Relaxed structures from a DFT study of Si3Ge (P-4m2) with B on 1.56% of the Ge sites (1.9×10²⁰ cm⁻³); ordered alloy, periodic array of neutral dopants, at the undoped r2SCAN lattice

They can include metastable forms, forms that only their symmetry keeps from distorting, and reference structures, such as a clean host or a free molecule. Many lattices were held, and may come from another functional.

A doped cell (1 B, 63 Ge and 192 Si atoms), relaxed in r2SCAN on the undoped crystal's lattice:
256
Lattice="0 15.5421 10.9852 15.5421 0 -10.9852 0 15.5421 -10.9852" pbc="T T T"
Si 13.652 13.636 -19.289
Si 13.598 15.542 -17.898
Ge 11.674 11.671 -16.501
Ge 11.662 15.542 -16.484
Si 11.664 9.724 -15.089
Si 7.763 13.601 -15.071
Si 11.656 13.602 -15.079
Si 7.763 17.483 -15.071
Si 11.656 17.483 -15.079
Si 11.664 21.36 -15.089
Si 13.602 5.823 -13.729
Si 9.719 9.717 -13.738
Si 13.601 9.714 -13.735
Si 5.817 13.605 -13.727
Si 9.71 13.601 -13.733
Si 13.599 13.6 -13.734
Si 9.71 17.484 -13.733
Si 13.599 17.484 -13.734
Si 13.601 21.37 -13.735
Si 13.602 7.768 -12.39
Si 9.713 11.658 -12.389
Si 13.6 11.656 -12.389
Si 5.776 15.542 -12.377
Si 9.696 15.542 -12.386
Si 13.596 15.542 -12.389
Si 9.713 19.427 -12.389
Si 13.6 19.428 -12.389
Si 13.602 23.316 -12.39
Ge 11.666 3.876 -10.985
Ge 7.771 7.771 -10.985
Ge 11.659 7.769 -10.985
Ge 3.876 11.666 -10.985
Ge 7.769 11.659 -10.985
Ge 11.657 11.657 -10.985
Ge 3.797 15.542 -11
Ge 7.741 15.542 -10.987
Ge 11.648 15.542 -10.986
Ge 7.769 19.425 -10.985
Ge 11.657 19.428 -10.985
Ge 11.659 23.315 -10.985
Si 0 13.852 -9.763
Si 0 17.232 -9.763
Si 11.666 1.93 -9.582
Si 7.77 5.825 -9.581
Si 11.659 5.822 -9.585
Si 3.883 9.72 -9.585
Si 7.772 9.717 -9.581
Si 11.658 9.713 -9.582
Si 3.876 13.612 -9.582
Si 7.768 13.602 -9.58
Si 11.656 13.6 -9.581
Si 3.876 17.472 -9.582
Si 7.768 17.483 -9.58
Si 11.656 17.484 -9.581
Si 3.883 21.364 -9.585
Si 7.772 21.367 -9.581
Si 11.658 21.371 -9.582
Si 7.77 25.259 -9.581
Si 11.659 25.262 -9.585
Si 11.666 29.154 -9.582
Si 13.652 1.906 -8.304
Si 1.891 13.636 -8.304
Si 1.891 17.449 -8.304
Si 9.72 1.94 -8.242
Si 5.825 5.823 -8.233
Si 9.715 5.826 -8.239
Si 13.605 5.817 -8.244
Si 1.938 9.725 -8.244
Si 5.827 9.716 -8.239
Si 9.717 9.719 -8.233
Si 13.601 9.71 -8.238
Si 5.823 13.602 -8.242
Si 9.714 13.601 -8.235
Si 13.6 13.599 -8.236
Si 5.823 17.482 -8.242
Si 9.714 17.484 -8.235
Si 13.6 17.485 -8.236
Si 5.827 21.368 -8.239
Si 9.717 21.365 -8.233
Si 13.601 21.374 -8.238
Si 9.715 25.258 -8.239
Si 13.605 25.267 -8.244
Si 9.715 3.881 -6.896
Si 13.62 3.851 -6.935
Si 5.827 7.771 -6.896
Si 9.715 7.771 -6.896
Si 13.601 7.763 -6.899
Si 1.922 11.691 -6.935
Si 5.827 11.661 -6.896
Si 9.724 11.664 -6.882
Si 13.602 11.656 -6.891
Si 1.944 15.542 -6.913
Si 5.829 15.542 -6.894
Si 9.72 15.542 -6.889
Si 13.603 15.542 -6.889
Si 1.922 19.393 -6.935
Si 5.827 19.423 -6.896
Si 9.724 19.421 -6.882
Si 13.602 19.429 -6.891
Si 5.827 23.313 -6.896
Si 9.715 23.313 -6.896
Si 13.601 23.321 -6.899
Si 9.715 27.203 -6.896
Si 13.62 27.233 -6.935
Ge 7.769 0 -5.491
Ge 3.871 3.868 -5.47
Ge 7.771 3.883 -5.491
Ge 11.674 3.871 -5.515
Ge 0 7.773 -5.494
Ge 3.883 7.772 -5.494
Ge 7.771 7.771 -5.493
Ge 11.659 7.771 -5.494
Ge 0 11.662 -5.504
Ge 3.868 11.671 -5.515
Ge 7.772 11.659 -5.491
Ge 11.671 11.674 -5.47
Ge 0 15.542 -5.506
Ge 3.88 15.542 -5.499
Ge 7.773 15.542 -5.491
Ge 11.662 15.542 -5.481
Ge 0 19.422 -5.504
Ge 3.868 19.413 -5.515
Ge 7.772 19.425 -5.491
Ge 11.671 19.41 -5.47
Ge 3.883 23.313 -5.494
Ge 7.771 23.313 -5.493
Ge 11.659 23.314 -5.494
Ge 7.771 27.201 -5.491
Si 3.851 1.922 -4.051
Si 0 5.829 -4.091
Si 3.881 5.827 -4.089
Si 7.771 5.827 -4.089
Si 0 9.72 -4.097
Si 3.878 9.724 -4.103
Si 7.771 9.715 -4.089
Si 11.661 9.715 -4.089
Si 0 13.603 -4.096
Si 3.887 13.602 -4.094
Si 7.779 13.601 -4.086
Si 11.691 13.62 -4.051
Si 0 17.481 -4.096
Si 3.887 17.483 -4.094
Si 7.779 17.483 -4.086
Si 11.691 17.464 -4.051
Si 0 21.365 -4.097
Si 3.878 21.36 -4.103
Si 7.771 21.369 -4.089
Si 11.661 21.369 -4.089
Si 0 25.255 -4.091
Si 3.881 25.257 -4.089
Si 7.771 25.257 -4.089
Si 3.851 29.162 -4.051
Si 9.719 5.825 -2.752
Si 1.941 9.714 -2.75
Si 5.823 9.717 -2.752
Si 1.941 21.37 -2.75
Si 5.823 21.367 -2.752
Si 1.906 1.891 -2.682
Si 5.817 1.938 -2.742
Si 1.94 5.823 -2.743
Si 5.826 5.827 -2.746
Si 9.716 9.715 -2.746
Si 13.602 9.72 -2.743
Si 1.943 13.6 -2.749
Si 5.832 13.601 -2.748
Si 9.725 13.605 -2.742
Si 13.636 13.652 -2.682
Si 13.636 17.433 -2.682
Si 1.943 17.484 -2.749
Si 5.832 17.484 -2.748
Si 9.725 17.48 -2.742
Si 9.716 21.369 -2.746
Si 1.94 25.262 -2.743
Si 5.826 25.257 -2.746
Si 1.93 3.876 -1.403
Si 5.822 3.883 -1.4
Si 1.941 7.768 -1.405
Si 5.825 7.772 -1.405
Si 9.717 7.77 -1.405
Si 1.942 11.656 -1.404
Si 5.829 11.658 -1.404
Si 9.72 11.659 -1.4
Si 13.612 11.666 -1.403
Si 1.946 15.542 -1.403
Si 5.846 15.542 -1.401
Si 9.766 15.542 -1.392
Si 1.942 19.428 -1.404
Si 5.829 19.427 -1.404
Si 9.72 19.425 -1.4
Si 13.612 19.418 -1.403
Si 1.941 23.316 -1.405
Si 5.825 23.312 -1.405
Si 9.717 23.314 -1.405
Si 1.93 27.209 -1.403
Si 5.822 27.201 -1.4
Si 13.852 15.542 -1.222
B 0 0 0
Ge 0 3.797 0.015
Ge 3.876 3.876 0
Ge 0 7.741 0.002
Ge 3.883 7.769 0
Ge 7.771 7.771 0
Ge 0 11.648 0.001
Ge 3.885 11.657 0
Ge 7.773 11.659 0
Ge 11.666 11.666 0
Ge 0 15.542 0
Ge 3.895 15.542 -0.001
Ge 7.801 15.542 -0.002
Ge 11.745 15.542 -0.015
Ge 0 19.437 0.001
Ge 3.885 19.428 0
Ge 7.773 19.425 0
Ge 0 23.343 0.002
Ge 3.883 23.315 0
Ge 0 27.287 0.015
Si 0 5.776 1.392
Si 0 9.696 1.401
Si 3.884 9.713 1.404
Si 0 13.596 1.403
Si 3.886 13.6 1.404
Si 7.774 13.602 1.405
Si 0 17.489 1.403
Si 3.886 17.484 1.404
Si 7.774 17.483 1.405
Si 0 21.388 1.401
Si 3.884 21.371 1.404
Si 0 25.308 1.392
Si 1.938 5.817 2.742
Si 1.941 9.71 2.748
Si 1.942 13.599 2.749
Si 9.72 13.602 2.743
Si 1.942 17.485 2.749
Si 1.941 21.374 2.748
Si 5.825 9.719 2.752
Si 5.828 13.601 2.75
Si 5.828 17.484 2.75
Si 1.941 7.763 4.086
Si 1.94 11.656 4.094
Si 5.818 11.664 4.103
Si 1.939 15.542 4.096
Si 5.822 15.542 4.097
Si 9.713 15.542 4.091
Si 1.94 19.429 4.094
Si 5.818 19.421 4.103
Si 1.941 23.321 4.086
Ge 0 7.769 5.491
Ge 0 11.662 5.499
Ge 3.871 11.674 5.515
Ge 0 15.542 5.506
Ge 3.88 15.542 5.504
Ge 0 19.422 5.499
Si 0 13.598 6.913
Si 0 17.486 6.913
Si 1.906 13.652 8.304
Si 1.69 15.542 9.763
